Relaxed structures: Al0.1875Ga0.8125As0.8125Sb0.1875/Al0.25Ga0.75As0.9375Sb0.0625 on GaAs(001)

Each layer is strained to the substrate's lattice, and an alloy is one quasirandom cell.

Bulk Al0.1875Ga0.8125As0.8125Sb0.1875, strained in its (001) plane (3 Al, 13 As, 13 Ga and 3 Sb atoms), relaxed in r2SCAN+rVV10:
32
Lattice="7.9917 0 0 0 7.9917 0 0 0 11.6454" pbc="T T T"
Al 0.102 0.001 0.634
Ga 3.916 7.979 0.638
Al 0.015 3.997 0.743
Ga 3.978 4.011 0.738
As 2.006 4.009 2.157
As 5.981 4.018 2.165
As 2.013 7.972 2.156
Sb 5.987 7.98 2.161
Ga 2.074 2.009 3.535
Ga 5.893 2.088 3.64
Ga 2.008 5.972 3.616
Ga 5.989 5.915 3.718
Sb 0.024 2.027 5.097
As 3.95 2.033 5.091
As 0.036 5.948 5.093
As 3.965 5.962 5.097
Ga 3.912 0 6.468
Ga 0.092 7.894 6.546
Ga 3.974 4 6.574
Al 0.009 4.09 6.668
As 2.015 4.009 8.032
As 5.969 4.014 8.042
As 2.022 7.974 8.024
Sb 5.978 7.979 8.024
Ga 2.005 2.013 9.438
Ga 5.992 2.081 9.538
Ga 2.022 5.975 9.458
Ga 5.974 5.915 9.562
As 0.036 2.033 10.913
As 3.966 2.029 10.922
As 0.036 5.961 10.913
As 3.964 5.963 10.925

A superlattice of the two layers (11 Al, 41 As, 37 Ga and 7 Sb atoms), relaxed in r2SCAN:
96
Lattice="7.9917 0 0 0 7.9917 0 0 0 34.6157" pbc="T T T"
Ga 3.913 7.964 0.645
Al 0.108 7.991 0.664
Al 0.016 3.999 0.782
Ga 3.976 4.024 0.757
As 2.011 4.014 2.181
As 5.976 4.027 2.185
As 2.02 7.967 2.175
Sb 5.983 7.977 2.172
Ga 2.077 2.009 3.547
Ga 5.886 2.09 3.647
Ga 2.01 5.972 3.636
Ga 5.989 5.921 3.736
Sb 0.021 2.025 5.099
As 3.95 2.033 5.102
As 0.037 5.947 5.105
As 3.966 5.963 5.112
Ga 3.915 0.002 6.476
Ga 0.098 7.894 6.548
Ga 3.976 4 6.582
Al 0.01 4.086 6.672
As 2.015 4.01 8.034
As 5.972 4.015 8.044
As 2.023 7.977 8.026
Sb 5.984 7.98 8.022
Ga 2.005 2.014 9.437
Ga 5.994 2.081 9.532
Ga 2.02 5.978 9.457
Ga 5.977 5.919 9.558
As 0.035 2.033 10.908
As 3.97 2.026 10.912
As 0.034 5.963 10.91
As 3.966 5.967 10.916
Al 0.101 0.003 12.272
Ga 3.92 7.98 12.277
Al 0.014 3.997 12.375
Ga 3.983 4.01 12.362
As 2.01 4.006 13.775
As 5.98 4.018 13.792
As 2.013 7.973 13.786
Sb 5.989 7.985 13.802
Ga 2.071 2.013 15.159
Ga 2.01 5.964 15.231
Ga 5.89 2.099 15.276
Ga 5.984 5.911 15.344
Sb 0.026 2.03 16.725
As 3.941 2.037 16.717
As 0.04 5.937 16.705
As 3.958 5.957 16.718
Ga 3.91 7.99 18.083
Ga 3.956 4.001 18.202
Al 0.114 7.873 18.155
Al 0.018 4.091 18.293
As 5.963 4.019 19.642
As 2.025 7.971 19.642
Sb 5.979 7.975 19.623
As 2.012 4.016 19.686
Ga 1.999 1.994 21.064
Ga 5.988 2.083 21.119
Ga 2.025 5.998 21.107
Ga 5.957 5.915 21.161
As 0.009 2.008 22.507
As 3.983 2.008 22.514
As 0.005 5.985 22.511
As 3.981 5.982 22.565
Ga 3.997 0.009 23.94
Al 7.989 0 23.917
Ga 0.011 3.997 23.93
Ga 3.983 3.985 23.95
As 1.99 0.003 25.345
As 5.999 0.003 25.345
As 1.993 3.987 25.343
As 5.995 3.992 25.346
Al 1.996 2.009 26.75
Ga 1.999 5.975 26.741
Ga 5.991 1.995 26.767
Ga 5.991 5.996 26.763
As 0.012 2.017 28.166
As 3.982 2.014 28.169
As 0.012 5.977 28.167
As 3.983 5.981 28.17
Al 0.1 0.004 29.531
Ga 3.915 0.001 29.556
Ga 4.006 3.996 29.618
Al 7.981 3.993 29.607
As 1.993 3.991 31.001
As 1.995 0.005 31.052
Sb 6.002 0.002 31.059
As 5.999 3.99 31.059
Ga 1.993 5.961 32.435
Ga 2.005 2.031 32.456
Ga 5.99 2.081 32.575
Ga 5.999 5.906 32.556
As 0.04 2.038 33.932
As 3.961 2.035 33.935
As 0.039 5.955 33.925
As 3.959 5.955 33.884
